Relaxed structures from a DFT study of interstitial H near the interface of pseudomorphic Al0.5Ga0.5N on GaN(0001)

They can include metastable forms and reference structures, such as a clean host or a free molecule. Learned potentials proposed many of the starting structures, and made any amorphous part.

A periodic cell (Al40Ga120HN160, charge +1), relaxed in r2SCAN:
321
Lattice="12.7344 0 0 0 11.0283 0 0 0 25.6158" pbc="T T T"
N 0.002 1.84 0.732
N 3.182 1.838 0.684
N 6.369 1.84 0.73
N 9.549 1.838 0.686
N 1.59 4.595 0.686
N 4.777 4.596 0.73
N 7.958 4.595 0.686
N 11.144 4.597 0.733
N 3.185 7.353 0.73
N 6.366 7.351 0.684
N 9.553 7.353 0.732
N 12.732 7.351 0.686
N 1.593 10.111 0.73
N 4.774 10.109 0.683
N 7.961 10.111 0.73
N 11.141 10.109 0.686
Ga 1.597 0.923 1.348
Ga 4.77 0.916 1.334
Ga 7.964 0.923 1.349
Ga 11.137 0.917 1.337
Ga 3.179 3.674 1.336
Ga 6.373 3.68 1.348
Ga 9.546 3.674 1.339
Ga 1.587 6.431 1.337
Ga 4.781 6.437 1.347
Ga 7.954 6.431 1.337
Ga 3.189 9.194 1.347
Ga 6.362 9.188 1.335
Ga 9.556 9.194 1.349
Ga 12.729 9.188 1.336
Ga 0.005 3.68 1.351
Ga 11.148 6.437 1.351
N 1.594 0.921 3.306
N 4.774 0.919 3.296
N 7.962 0.922 3.306
N 11.141 0.92 3.301
N 0.002 3.679 3.311
N 3.182 3.676 3.298
N 6.371 3.678 3.306
N 9.551 3.677 3.303
N 1.59 6.433 3.3
N 4.778 6.435 3.304
N 7.958 6.432 3.301
N 11.145 6.434 3.311
N 3.186 9.192 3.303
N 6.366 9.19 3.296
N 9.553 9.192 3.306
N 12.733 9.19 3.298
Ga 0.001 1.838 3.928
Ga 3.187 1.839 3.929
Ga 6.366 1.838 3.926
Ga 9.552 1.84 3.933
Ga 1.595 4.596 3.931
Ga 4.776 4.596 3.926
Ga 7.96 4.596 3.933
Ga 11.143 4.596 3.932
Ga 0.002 7.354 3.931
Ga 3.185 7.353 3.925
Ga 6.368 7.354 3.929
Ga 9.55 7.353 3.928
Ga 1.593 10.109 3.925
Ga 4.777 10.111 3.929
Ga 7.957 10.11 3.926
Ga 11.144 10.111 3.929
N 0.002 1.839 5.895
N 3.187 1.839 5.889
N 6.367 1.839 5.888
N 9.551 1.842 5.898
N 1.595 4.596 5.896
N 4.778 4.597 5.888
N 7.962 4.595 5.898
N 11.145 4.597 5.907
N 0.001 7.355 5.896
N 3.185 7.353 5.887
N 6.368 7.354 5.89
N 9.551 7.354 5.895
N 1.594 10.109 5.887
N 4.777 10.11 5.889
N 7.958 10.111 5.888
N 11.143 10.111 5.89
Ga 1.598 0.917 6.513
Ga 4.777 0.918 6.517
Ga 7.955 0.919 6.517
Ga 11.143 0.918 6.515
Ga 0.008 3.673 6.513
Ga 3.191 3.675 6.514
Ga 6.366 3.675 6.517
Ga 9.549 3.676 6.52
Ga 1.597 6.436 6.514
Ga 4.776 6.434 6.517
Ga 7.955 6.436 6.516
Ga 11.143 6.442 6.513
Ga 0.002 9.197 6.514
Ga 3.186 9.19 6.516
Ga 6.367 9.191 6.517
Ga 9.549 9.197 6.514
N 1.598 0.918 8.475
N 4.777 0.919 8.478
N 7.958 0.923 8.479
N 11.142 0.918 8.477
N 0.006 3.674 8.501
N 3.19 3.674 8.474
N 6.37 3.675 8.479
N 9.561 3.683 8.509
N 1.595 6.435 8.476
N 4.775 6.433 8.479
N 7.955 6.435 8.477
N 11.143 6.441 8.502
N 0.001 9.197 8.475
N 3.185 9.189 8.478
N 6.366 9.191 8.477
N 9.549 9.197 8.477
Ga 11.157 4.604 9.029
Ga 0.004 1.817 9.097
Ga 3.19 1.837 9.107
Ga 6.364 1.838 9.112
Ga 9.55 1.827 9.107
Ga 1.613 4.602 9.097
Ga 4.778 4.596 9.107
Ga 7.949 4.603 9.107
Ga 0.016 7.366 9.098
Ga 3.188 7.354 9.111
Ga 6.362 7.356 9.109
Ga 9.531 7.365 9.097
Ga 1.598 10.108 9.105
Ga 4.777 10.11 9.109
Ga 7.951 10.112 9.107
Ga 11.143 10.109 9.108
N 0.006 1.792 11.058
N 3.187 1.839 11.066
N 6.36 1.839 11.073
N 9.544 1.819 11.064
N 1.617 4.6 11.056
N 4.774 4.598 11.068
N 7.941 4.602 11.064
N 3.178 7.346 11.072
N 0.016 7.372 11.056
N 6.363 7.353 11.067
N 9.513 7.38 11.058
N 1.599 10.1 11.066
N 4.774 10.109 11.066
N 7.941 10.111 11.068
N 11.141 10.108 11.067
N 11.124 4.583 11.157
Ga 1.617 0.893 11.704
Ga 4.773 0.913 11.714
Ga 7.94 0.909 11.706
Ga 11.134 0.908 11.72
Ga 0.143 3.575 11.686
Ga 9.448 3.618 11.716
Ga 3.207 3.671 11.715
Ga 6.35 3.675 11.706
Ga 1.594 6.434 11.719
Ga 4.773 6.435 11.704
Ga 7.939 6.435 11.72
Ga 11.125 6.609 11.686
Ga 0.008 9.213 11.715
Ga 3.19 9.183 11.704
Ga 6.356 9.187 11.715
Ga 9.531 9.221 11.705
H 11.295 4.686 12.163
N 0.025 3.693 13.632
N 11.169 6.447 13.632
N 1.621 0.935 13.653
N 4.741 0.899 13.678
N 7.986 0.936 13.655
N 11.108 0.899 13.679
N 3.149 3.657 13.676
N 6.394 3.693 13.655
N 9.514 3.656 13.676
N 1.556 6.413 13.677
N 4.803 6.45 13.655
N 7.924 6.414 13.68
N 3.212 9.206 13.655
N 6.333 9.171 13.679
N 9.578 9.208 13.653
N 12.7 9.171 13.676
Al 3.183 1.836 14.267
Ga 6.363 1.837 14.281
Al 9.545 1.83 14.271
Ga 12.733 1.829 14.282
Al 1.593 4.596 14.267
Ga 4.773 4.597 14.282
Al 7.949 4.596 14.271
Ga 11.134 4.59 14.321
Al 0.001 7.352 14.266
Ga 3.184 7.353 14.28
Al 6.361 7.353 14.268
Ga 9.541 7.355 14.282
Ga 1.593 10.107 14.282
Al 4.772 10.108 14.266
Ga 7.953 10.108 14.282
Al 11.139 10.106 14.268
N 3.147 1.818 16.157
N 9.515 1.818 16.16
N 0.026 1.856 16.232
N 6.394 1.854 16.234
N 1.553 4.573 16.155
N 4.801 4.611 16.234
N 7.924 4.575 16.16
N 11.17 4.612 16.244
N 6.331 7.332 16.159
N 12.696 7.33 16.155
N 3.209 7.367 16.233
N 9.579 7.367 16.232
N 1.618 10.125 16.234
N 4.739 10.089 16.158
N 7.986 10.125 16.234
N 11.107 10.089 16.158
Al 1.595 0.92 16.805
Ga 4.764 0.912 16.81
Al 7.959 0.92 16.806
Ga 11.131 0.912 16.812
Al 0.007 3.675 16.813
Ga 3.173 3.669 16.81
Al 6.367 3.677 16.806
Ga 9.532 3.666 16.819
Ga 1.581 6.427 16.81
Al 4.777 6.435 16.805
Ga 7.946 6.428 16.812
Al 11.144 6.441 16.813
Al 3.186 9.191 16.805
Ga 6.355 9.184 16.811
Al 9.552 9.193 16.806
Ga 12.723 9.185 16.81
N 1.624 0.939 18.695
N 7.992 0.939 18.696
N 0.033 3.695 18.698
N 6.4 3.696 18.696
N 4.808 6.453 18.695
N 11.175 6.453 18.698
N 3.216 9.21 18.695
N 9.584 9.209 18.695
N 4.741 0.9 18.765
N 11.109 0.899 18.765
N 3.148 3.657 18.764
N 9.517 3.657 18.768
N 1.557 6.413 18.764
N 7.925 6.414 18.765
N 6.333 9.171 18.765
N 12.7 9.17 18.764
Ga 0.006 1.84 19.343
Al 3.177 1.835 19.338
Ga 6.372 1.842 19.34
Al 9.544 1.833 19.341
Al 1.586 4.592 19.341
Ga 4.781 4.599 19.34
Al 7.951 4.592 19.341
Ga 11.148 4.599 19.345
Al 6.36 7.349 19.339
Al 12.728 7.349 19.341
Ga 3.189 7.356 19.34
Ga 9.555 7.357 19.343
Ga 1.598 10.113 19.34
Al 4.768 10.106 19.338
Ga 7.964 10.113 19.34
Al 11.136 10.105 19.339
N 3.146 1.817 21.228
N 9.514 1.817 21.229
N 1.555 4.574 21.229
N 7.922 4.574 21.229
N 6.33 7.331 21.228
N 12.697 7.331 21.229
N 4.738 10.088 21.228
N 11.106 10.088 21.228
N 0.03 1.856 21.299
N 6.397 1.856 21.298
N 4.805 4.613 21.298
N 11.172 4.613 21.3
N 3.213 7.37 21.298
N 9.581 7.37 21.3
N 1.621 10.127 21.298
N 7.989 10.127 21.298
Al 1.595 0.921 21.871
Ga 4.765 0.913 21.869
Al 7.962 0.921 21.871
Ga 11.132 0.913 21.871
Al 0.003 3.679 21.872
Ga 3.173 3.671 21.87
Al 6.37 3.678 21.871
Ga 9.54 3.67 21.871
Ga 1.582 6.428 21.87
Al 4.778 6.436 21.87
Ga 7.948 6.428 21.871
Al 11.146 6.436 21.872
Al 3.187 9.193 21.87
Ga 6.357 9.185 21.869
Al 9.554 9.193 21.871
Ga 12.724 9.185 21.87
N 1.627 0.94 23.764
N 4.74 0.9 23.826
N 7.995 0.94 23.764
N 11.108 0.899 23.828
N 0.035 3.697 23.765
N 3.148 3.657 23.827
N 6.403 3.697 23.764
N 9.516 3.656 23.828
N 1.557 6.413 23.828
N 7.924 6.413 23.828
N 4.811 6.454 23.764
N 11.178 6.454 23.765
N 3.219 9.211 23.763
N 6.332 9.171 23.826
N 9.586 9.211 23.765
N 12.699 9.17 23.828
Ga 0.004 1.841 24.394
Al 3.18 1.837 24.401
Ga 6.372 1.841 24.393
Al 9.547 1.837 24.402
Al 1.588 4.594 24.402
Ga 4.78 4.598 24.393
Al 7.956 4.594 24.402
Ga 11.147 4.598 24.395
Ga 3.188 7.355 24.393
Al 6.364 7.351 24.401
Ga 9.555 7.355 24.394
Al 12.731 7.351 24.402
Ga 1.596 10.112 24.393
Al 4.772 10.108 24.4
Ga 7.963 10.113 24.393
Al 11.139 10.108 24.402

A periodic cell (Al40Ga120HN160, charge +1), relaxed in r2SCAN:
321
Lattice="12.7344 0 0 0 11.0283 0 0 0 25.6158" pbc="T T T"
N 0.001 1.841 0.732
N 3.181 1.839 0.685
N 6.368 1.841 0.73
N 9.548 1.839 0.686
N 1.589 4.596 0.686
N 4.776 4.598 0.731
N 7.957 4.596 0.685
N 11.144 4.598 0.732
N 3.185 7.355 0.731
N 6.365 7.354 0.684
N 9.552 7.355 0.731
N 12.732 7.353 0.686
N 1.593 10.113 0.731
N 4.773 10.11 0.684
N 7.96 10.112 0.731
N 11.14 10.111 0.686
Ga 4.77 0.918 1.338
Ga 11.136 0.918 1.34
Ga 3.178 3.675 1.339
Ga 9.544 3.675 1.34
Ga 1.586 6.432 1.339
Ga 7.953 6.432 1.339
Ga 6.361 9.189 1.339
Ga 12.728 9.19 1.338
Ga 1.597 0.924 1.351
Ga 7.963 0.924 1.351
Ga 0.005 3.681 1.352
Ga 6.372 3.681 1.351
Ga 4.78 6.439 1.35
Ga 11.147 6.438 1.352
Ga 3.189 9.196 1.35
Ga 9.555 9.196 1.351
N 1.594 0.923 3.307
N 4.776 0.921 3.298
N 7.962 0.923 3.306
N 11.142 0.921 3.3
N 0.003 3.68 3.309
N 3.183 3.678 3.3
N 6.371 3.68 3.306
N 9.55 3.678 3.3
N 1.591 6.435 3.3
N 4.779 6.438 3.305
N 7.958 6.435 3.299
N 11.145 6.437 3.307
N -0.001 9.193 3.298
N 3.187 9.195 3.305
N 6.367 9.192 3.299
N 9.553 9.195 3.307
Ga 0 1.841 3.93
Ga 3.187 1.841 3.931
Ga 6.368 1.841 3.93
Ga 9.552 1.841 3.933
Ga 1.595 4.599 3.933
Ga 4.777 4.598 3.928
Ga 7.961 4.599 3.933
Ga 11.143 4.598 3.93
Ga 0.002 7.357 3.931
Ga 3.185 7.356 3.927
Ga 6.37 7.356 3.933
Ga 9.55 7.356 3.929
Ga 1.592 10.111 3.928
Ga 4.778 10.113 3.933
Ga 7.959 10.112 3.93
Ga 11.144 10.113 3.933
N 0.003 1.842 5.895
N 3.189 1.84 5.89
N 6.37 1.842 5.891
N 9.553 1.842 5.893
N 1.596 4.6 5.896
N 4.781 4.6 5.888
N 7.962 4.6 5.892
N 11.145 4.599 5.895
N 0.002 7.359 5.89
N 3.188 7.357 5.888
N 6.37 7.357 5.893
N 9.551 7.357 5.89
N 1.595 10.112 5.889
N 4.779 10.113 5.892
N 7.961 10.114 5.892
N 11.145 10.113 5.893
Ga 1.598 0.92 6.513
Ga 4.781 0.922 6.519
Ga 7.961 0.922 6.52
Ga 11.143 0.922 6.516
Ga 0.003 3.68 6.516
Ga 3.193 3.678 6.51
Ga 6.371 3.679 6.518
Ga 9.551 3.679 6.516
Ga 1.596 6.444 6.51
Ga 4.779 6.437 6.518
Ga 7.961 6.438 6.52
Ga 11.143 6.441 6.514
Ga 0.003 9.196 6.518
Ga 3.188 9.195 6.518
Ga 6.37 9.194 6.52
Ga 9.551 9.195 6.52
N 1.6 0.92 8.478
N 4.782 0.923 8.479
N 7.964 0.924 8.484
N 11.143 0.922 8.479
N 0.007 3.683 8.493
N 3.198 3.677 8.471
N 6.373 3.679 8.482
N 9.552 3.68 8.479
N 1.597 6.449 8.471
N 4.779 6.437 8.481
N 7.962 6.438 8.481
N 11.144 6.444 8.479
N 0.003 9.197 8.479
N 3.188 9.196 8.481
N 6.371 9.195 8.48
N 9.552 9.196 8.483
Ga 0.005 1.827 9.085
Ga 3.193 1.84 9.103
Ga 6.371 1.841 9.111
Ga 9.554 1.843 9.109
Ga 1.62 4.613 9.065
Ga 4.785 4.6 9.107
Ga 7.961 4.602 9.107
Ga 11.133 4.609 9.085
Ga 0.003 7.361 9.103
Ga 3.191 7.36 9.106
Ga 6.371 7.359 9.108
Ga 9.549 7.359 9.11
Ga 1.596 10.11 9.108
Ga 4.782 10.114 9.108
Ga 7.959 10.114 9.112
Ga 11.145 10.112 9.106
N 1.64 4.625 11.039
N 0.009 1.842 11.066
N 3.191 1.841 11.065
N 6.37 1.841 11.074
N 9.561 1.847 11.074
N 4.783 4.598 11.071
N 7.967 4.602 11.07
N 11.148 4.604 11.066
N 0.003 7.359 11.066
N 3.187 7.358 11.07
N 6.372 7.358 11.069
N 9.55 7.356 11.074
N 1.592 10.111 11.073
N 4.781 10.114 11.068
N 7.959 10.114 11.075
N 11.149 10.117 11.07
Ga 0.055 3.71 11.489
Ga 1.605 0.918 11.693
Ga 4.782 0.918 11.709
Ga 7.963 0.924 11.701
Ga 11.144 0.918 11.702
Ga 3.205 3.671 11.699
Ga 6.374 3.679 11.698
Ga 9.547 3.683 11.702
Ga 4.781 6.438 11.696
Ga 7.957 6.439 11.71
Ga 11.144 6.449 11.694
Ga 1.596 6.456 11.699
Ga 0.001 9.196 11.709
Ga 3.192 9.196 11.696
Ga 6.368 9.193 11.71
Ga 9.55 9.198 11.697
H 11.863 3.178 13.218
N 12.674 3.644 13.635
N 1.643 0.916 13.653
N 4.746 0.898 13.677
N 7.996 0.946 13.657
N 11.126 0.913 13.684
N 3.124 3.649 13.667
N 6.388 3.693 13.653
N 9.529 3.67 13.684
N 1.536 6.397 13.668
N 4.799 6.446 13.651
N 7.923 6.418 13.68
N 11.16 6.482 13.654
N 3.217 9.194 13.652
N 6.335 9.173 13.678
N 9.576 9.222 13.652
N 12.702 9.176 13.679
Al 1.594 4.598 14.246
Al 3.193 1.829 14.266
Ga 6.367 1.838 14.277
Al 9.547 1.84 14.277
Ga 4.767 4.595 14.273
Al 7.939 4.599 14.264
Ga 3.181 7.342 14.273
Al 6.359 7.353 14.262
Ga 9.527 7.381 14.28
Al 12.728 7.363 14.267
Ga 1.606 10.083 14.28
Al 4.775 10.104 14.263
Ga 7.952 10.118 14.277
Al 11.136 10.104 14.265
Ga 0.047 1.699 14.36
Ga 11.038 4.709 14.361
N 1.527 4.56 16.124
N 3.144 1.814 16.157
N 9.515 1.821 16.165
N 6.391 1.854 16.232
N 4.789 4.607 16.227
N 7.917 4.575 16.156
N 6.325 7.33 16.156
N 12.691 7.333 16.158
N 3.2 7.359 16.227
N 9.572 7.372 16.235
N 1.618 10.122 16.235
N 4.735 10.086 16.156
N 7.982 10.128 16.233
N 11.104 10.091 16.158
N 0.03 1.841 16.266
N 11.156 4.623 16.266
Al 1.608 0.908 16.829
Ga 4.766 0.909 16.81
Al 7.955 0.92 16.807
Ga 11.117 0.904 16.831
Ga 3.163 3.665 16.803
Al 6.359 3.676 16.803
Ga 9.518 3.666 16.83
Al 12.726 3.674 16.816
Ga 1.57 6.423 16.804
Al 4.771 6.432 16.801
Ga 7.94 6.429 16.811
Al 11.137 6.456 16.829
Al 3.185 9.185 16.804
Ga 6.353 9.183 16.808
Al 9.546 9.196 16.808
Ga 12.722 9.186 16.814
N 1.625 0.935 18.708
N 7.989 0.94 18.696
N 0.027 3.694 18.697
N 6.394 3.696 18.692
N 4.803 6.451 18.69
N 11.17 6.457 18.708
N 3.213 9.206 18.694
N 9.58 9.212 18.696
N 4.738 0.899 18.764
N 11.104 0.899 18.775
N 3.139 3.657 18.756
N 9.51 3.657 18.774
N 1.551 6.408 18.757
N 7.92 6.414 18.765
N 6.33 9.171 18.763
N 12.697 9.171 18.767
Ga 0.004 1.84 19.349
Al 3.177 1.835 19.343
Ga 6.369 1.843 19.341
Al 9.538 1.833 19.348
Al 1.58 4.59 19.343
Ga 4.775 4.599 19.338
Al 7.943 4.594 19.343
Ga 11.142 4.601 19.349
Al 6.355 7.349 19.338
Al 12.726 7.349 19.345
Ga 3.185 7.352 19.339
Ga 9.548 7.36 19.348
Ga 1.597 10.108 19.348
Al 4.766 10.104 19.339
Ga 7.96 10.114 19.343
Al 11.132 10.103 19.346
N 3.145 1.819 21.229
N 9.511 1.817 21.233
N 1.551 4.574 21.229
N 7.918 4.575 21.23
N 6.326 7.331 21.226
N 12.696 7.332 21.231
N 4.735 10.088 21.227
N 11.103 10.088 21.233
N 0.027 1.856 21.302
N 6.394 1.857 21.298
N 4.801 4.613 21.295
N 11.169 4.613 21.302
N 3.21 7.369 21.295
N 9.576 7.371 21.302
N 1.619 10.126 21.301
N 7.986 10.128 21.299
Al 1.594 0.922 21.874
Ga 4.763 0.913 21.872
Al 7.958 0.922 21.874
Ga 11.129 0.913 21.876
Al 0 3.679 21.876
Ga 3.171 3.671 21.873
Al 6.366 3.679 21.872
Ga 9.536 3.672 21.875
Ga 1.579 6.428 21.874
Al 4.775 6.436 21.87
Ga 7.944 6.429 21.873
Al 11.143 6.437 21.874
Al 3.185 9.192 21.872
Ga 6.353 9.185 21.871
Al 9.55 9.194 21.875
Ga 12.722 9.185 21.875
N 1.626 0.941 23.765
N 4.739 0.9 23.827
N 7.992 0.941 23.765
N 11.106 0.9 23.83
N 0.033 3.698 23.766
N 3.147 3.658 23.828
N 6.4 3.698 23.764
N 9.514 3.658 23.829
N 1.555 6.414 23.828
N 7.922 6.415 23.828
N 4.809 6.455 23.763
N 11.176 6.455 23.766
N 3.217 9.211 23.764
N 6.33 9.171 23.826
N 9.584 9.213 23.766
N 12.698 9.171 23.83
Ga 0.003 1.842 24.397
Al 3.179 1.837 24.404
Ga 6.37 1.842 24.396
Al 9.545 1.838 24.405
Al 1.587 4.595 24.405
Ga 4.778 4.599 24.396
Al 7.953 4.595 24.404
Ga 11.145 4.599 24.397
Ga 3.187 7.356 24.396
Al 6.361 7.352 24.403
Ga 9.553 7.356 24.397
Al 12.729 7.351 24.405
Ga 1.595 10.113 24.396
Al 4.771 10.108 24.403
Ga 7.961 10.113 24.396
Al 11.137 10.109 24.405

A periodic cell (Al40Ga120HN160, charge -1), relaxed in r2SCAN:
321
Lattice="12.7344 0 0 0 11.0283 0 0 0 25.6158" pbc="T T T"
N 3.178 1.835 0.676
N 6.366 1.836 0.723
N 9.545 1.834 0.679
N 12.731 1.836 0.723
N 1.586 4.592 0.677
N 4.774 4.594 0.722
N 7.954 4.592 0.678
N 11.14 4.594 0.724
N 6.362 7.349 0.677
N 12.728 7.349 0.677
N 3.182 7.351 0.723
N 9.549 7.352 0.724
N 1.589 10.108 0.723
N 4.77 10.106 0.677
N 7.957 10.108 0.725
N 11.136 10.106 0.679
Ga 1.593 0.92 1.347
Ga 4.766 0.914 1.335
Ga 11.133 0.913 1.338
Ga 0.001 3.677 1.348
Ga 3.174 3.671 1.334
Ga 6.369 3.677 1.348
Ga 9.541 3.67 1.337
Ga 1.582 6.428 1.335
Ga 4.777 6.434 1.347
Ga 7.95 6.428 1.337
Ga 11.143 6.435 1.349
Ga 3.185 9.192 1.348
Ga 6.358 9.185 1.337
Ga 12.725 9.185 1.337
Ga 7.961 0.919 1.35
Ga 9.552 9.191 1.352
N 1.589 0.918 3.296
N 4.77 0.916 3.289
N 7.958 0.916 3.301
N 11.136 0.913 3.294
N 3.178 3.672 3.289
N 6.367 3.674 3.299
N 9.545 3.671 3.292
N 12.73 3.674 3.299
N 1.585 6.431 3.29
N 4.774 6.433 3.297
N 7.954 6.431 3.292
N 11.139 6.433 3.299
N 3.181 9.192 3.299
N 6.362 9.187 3.292
N 9.549 9.188 3.304
N 12.727 9.187 3.292
Ga 3.18 1.835 3.934
Ga 6.362 1.833 3.931
Ga 9.548 1.835 3.939
Ga 12.729 1.833 3.931
Ga 1.588 4.593 3.932
Ga 4.771 4.592 3.929
Ga 7.957 4.595 3.935
Ga 11.136 4.594 3.932
Ga 9.546 7.348 3.938
Ga 3.179 7.351 3.929
Ga 6.365 7.351 3.936
Ga 12.73 7.351 3.936
Ga 1.585 10.108 3.933
Ga 4.774 10.109 3.936
Ga 7.954 10.105 3.938
Ga 11.14 10.106 3.941
N 3.18 1.834 5.883
N 6.364 1.831 5.883
N 9.547 1.834 5.891
N 12.729 1.83 5.882
N 1.585 4.592 5.88
N 4.774 4.591 5.878
N 7.959 4.596 5.885
N 11.134 4.596 5.883
N 9.546 7.348 5.893
N 3.179 7.354 5.879
N 6.366 7.352 5.886
N 12.728 7.352 5.886
N 1.583 10.111 5.884
N 4.776 10.111 5.886
N 7.955 10.103 5.892
N 11.139 10.104 5.894
Ga 1.589 0.92 6.533
Ga 4.77 0.92 6.533
Ga 7.954 0.913 6.531
Ga 11.139 0.914 6.531
Ga 3.18 3.673 6.519
Ga 6.368 3.67 6.516
Ga 9.547 3.674 6.529
Ga 12.724 3.67 6.516
Ga 1.587 6.432 6.52
Ga 4.771 6.432 6.52
Ga 7.953 6.432 6.536
Ga 11.14 6.431 6.535
Ga 3.179 9.196 6.518
Ga 6.361 9.185 6.536
Ga 9.546 9.185 6.535
Ga 12.732 9.185 6.536
N 1.59 0.927 8.486
N 4.769 0.927 8.484
N 7.956 0.908 8.485
N 11.137 0.909 8.483
N 3.179 3.677 8.46
N 6.379 3.664 8.457
N 9.546 3.67 8.48
N 12.712 3.664 8.457
N 1.589 6.432 8.461
N 4.77 6.432 8.463
N 7.95 6.432 8.488
N 11.143 6.431 8.49
N 0 9.183 8.488
N 3.179 9.211 8.46
N 6.359 9.184 8.488
N 9.546 9.182 8.488
Ga 6.364 1.836 9.122
Ga 9.547 1.831 9.121
Ga 12.727 1.836 9.122
Ga 3.18 1.858 9.143
Ga 1.575 4.586 9.091
Ga 4.783 4.586 9.094
Ga 7.955 4.591 9.12
Ga 11.137 4.59 9.122
Ga 0.014 7.342 9.145
Ga 6.347 7.342 9.145
Ga 9.545 7.343 9.131
Ga 3.178 7.368 9.095
Ga 1.589 10.115 9.125
Ga 4.769 10.116 9.123
Ga 7.951 10.098 9.128
Ga 11.142 10.099 9.126
N 4.844 4.55 11.008
N 1.513 4.552 11.002
N 3.176 7.44 11.009
N 6.375 1.822 11.078
N 9.548 1.828 11.076
N 12.712 1.822 11.078
N 3.181 1.884 11.093
N 7.972 4.592 11.072
N 11.12 4.589 11.078
N 0.033 7.331 11.094
N 6.329 7.331 11.094
N 9.544 7.338 11.086
N 1.578 10.134 11.081
N 4.78 10.136 11.076
N 7.95 10.09 11.084
N 11.142 10.093 11.079
Ga 1.598 0.946 11.709
Ga 4.76 0.944 11.719
Ga 7.956 0.903 11.707
Ga 11.136 0.901 11.718
Ga 6.382 3.665 11.694
Ga 9.544 3.669 11.718
Ga 12.713 3.665 11.693
Ga 4.664 6.372 11.742
Ga 7.932 6.429 11.718
Ga 11.16 6.431 11.708
Ga 0.009 9.169 11.718
Ga 3.18 9.218 11.693
Ga 6.345 9.169 11.718
Ga 9.548 9.177 11.71
Ga 3.176 3.801 11.752
Ga 1.693 6.368 11.752
H 3.178 5.513 12.368
N 1.616 0.927 13.669
N 4.744 0.891 13.692
N 7.988 0.937 13.664
N 11.105 0.9 13.688
N 3.147 3.61 13.749
N 0.029 3.693 13.659
N 6.393 3.693 13.659
N 9.515 3.656 13.689
N 1.516 6.434 13.749
N 7.93 6.413 13.691
N 11.163 6.45 13.667
N 4.841 6.471 13.722
N 3.211 9.204 13.659
N 6.339 9.174 13.692
N 9.578 9.207 13.667
N 12.691 9.175 13.691
Ga 0.001 1.839 14.274
Al 3.18 1.815 14.281
Ga 6.36 1.839 14.274
Al 9.547 1.838 14.264
Al 1.595 4.597 14.273
Ga 4.761 4.598 14.279
Al 7.951 4.594 14.263
Ga 11.144 4.595 14.274
Ga 3.179 7.339 14.279
Ga 9.547 7.348 14.276
Al 6.381 7.359 14.281
Al 12.713 7.36 14.281
Ga 1.588 10.1 14.273
Al 4.773 10.1 14.263
Ga 7.956 10.111 14.276
Al 11.137 10.111 14.265
N 3.147 1.8 16.183
N 9.514 1.818 16.164
N 0.025 1.852 16.241
N 6.393 1.852 16.241
N 1.551 4.571 16.177
N 7.922 4.574 16.165
N 11.167 4.611 16.241
N 6.343 7.337 16.182
N 12.684 7.338 16.183
N 9.576 7.368 16.243
N 1.615 10.12 16.242
N 4.74 10.084 16.166
N 7.986 10.127 16.242
N 11.103 10.091 16.166
N 4.803 4.608 16.251
N 3.209 7.369 16.251
Al 1.589 0.914 16.804
Ga 4.766 0.907 16.807
Al 7.959 0.921 16.799
Ga 11.13 0.914 16.803
Al -0.001 3.676 16.802
Ga 3.172 3.663 16.798
Al 6.366 3.676 16.801
Ga 9.538 3.671 16.802
Ga 1.576 6.429 16.798
Al 4.778 6.435 16.795
Ga 7.95 6.426 16.809
Al 11.139 6.434 16.806
Al 3.183 9.188 16.801
Ga 6.358 9.186 16.809
Al 9.55 9.191 16.8
Ga 12.719 9.186 16.809
N 1.619 0.935 18.702
N 7.991 0.937 18.697
N 0.028 3.693 18.7
N 6.4 3.693 18.699
N 11.171 6.449 18.703
N 4.808 6.452 18.698
N 3.215 9.21 18.7
N 9.582 9.208 18.699
N 4.742 0.897 18.772
N 11.105 0.898 18.768
N 3.147 3.654 18.768
N 9.514 3.655 18.767
N 1.554 6.413 18.768
N 7.925 6.411 18.773
N 6.332 9.171 18.773
N 12.697 9.171 18.773
Ga 0.002 1.84 19.334
Al 3.175 1.833 19.33
Ga 6.371 1.84 19.333
Al 9.542 1.833 19.332
Al 1.584 4.59 19.328
Ga 4.778 4.597 19.328
Al 7.951 4.589 19.334
Ga 11.145 4.596 19.334
Al 6.359 7.347 19.331
Al 12.726 7.347 19.331
Ga 3.187 7.353 19.328
Ga 9.554 7.354 19.335
Ga 1.595 10.111 19.335
Al 4.767 10.104 19.335
Ga 7.963 10.112 19.334
Al 11.133 10.105 19.334
N 3.144 1.814 21.226
N 9.511 1.815 21.227
N 1.552 4.572 21.225
N 7.92 4.572 21.228
N 6.328 7.329 21.226
N 12.694 7.329 21.227
N 4.736 10.086 21.229
N 11.102 10.087 21.228
N 0.027 1.854 21.298
N 6.395 1.854 21.298
N 4.803 4.611 21.295
N 11.169 4.611 21.298
N 3.211 7.368 21.295
N 9.578 7.369 21.299
N 1.619 10.125 21.299
N 7.987 10.126 21.298
Al 1.592 0.919 21.864
Ga 4.763 0.912 21.862
Al 7.96 0.919 21.865
Ga 11.129 0.912 21.863
Al 0.001 3.676 21.863
Ga 3.171 3.669 21.86
Al 6.367 3.676 21.863
Ga 9.538 3.668 21.864
Ga 1.579 6.426 21.86
Al 4.775 6.433 21.862
Ga 7.946 6.426 21.863
Al 11.143 6.434 21.864
Al 3.184 9.189 21.864
Ga 6.355 9.183 21.862
Al 9.551 9.191 21.866
Ga 12.721 9.183 21.862
N 1.624 0.938 23.759
N 4.737 0.897 23.822
N 7.992 0.938 23.76
N 11.104 0.897 23.823
N 0.032 3.695 23.759
N 3.145 3.654 23.82
N 6.4 3.695 23.759
N 9.512 3.654 23.823
N 1.553 6.411 23.821
N 7.921 6.411 23.822
N 4.808 6.452 23.758
N 11.175 6.452 23.759
N 3.216 9.209 23.759
N 6.33 9.168 23.822
N 9.583 9.209 23.76
N 12.695 9.168 23.822
Ga 0.001 1.839 24.389
Al 3.177 1.834 24.395
Ga 6.369 1.839 24.389
Al 9.544 1.834 24.398
Al 1.585 4.591 24.396
Ga 4.777 4.596 24.388
Al 7.952 4.591 24.397
Ga 11.144 4.596 24.389
Al 6.361 7.348 24.396
Al 12.728 7.348 24.396
Ga 3.185 7.353 24.388
Ga 9.552 7.353 24.39
Ga 1.593 10.11 24.388
Al 4.769 10.105 24.396
Ga 7.96 10.11 24.39
Al 11.136 10.105 24.398
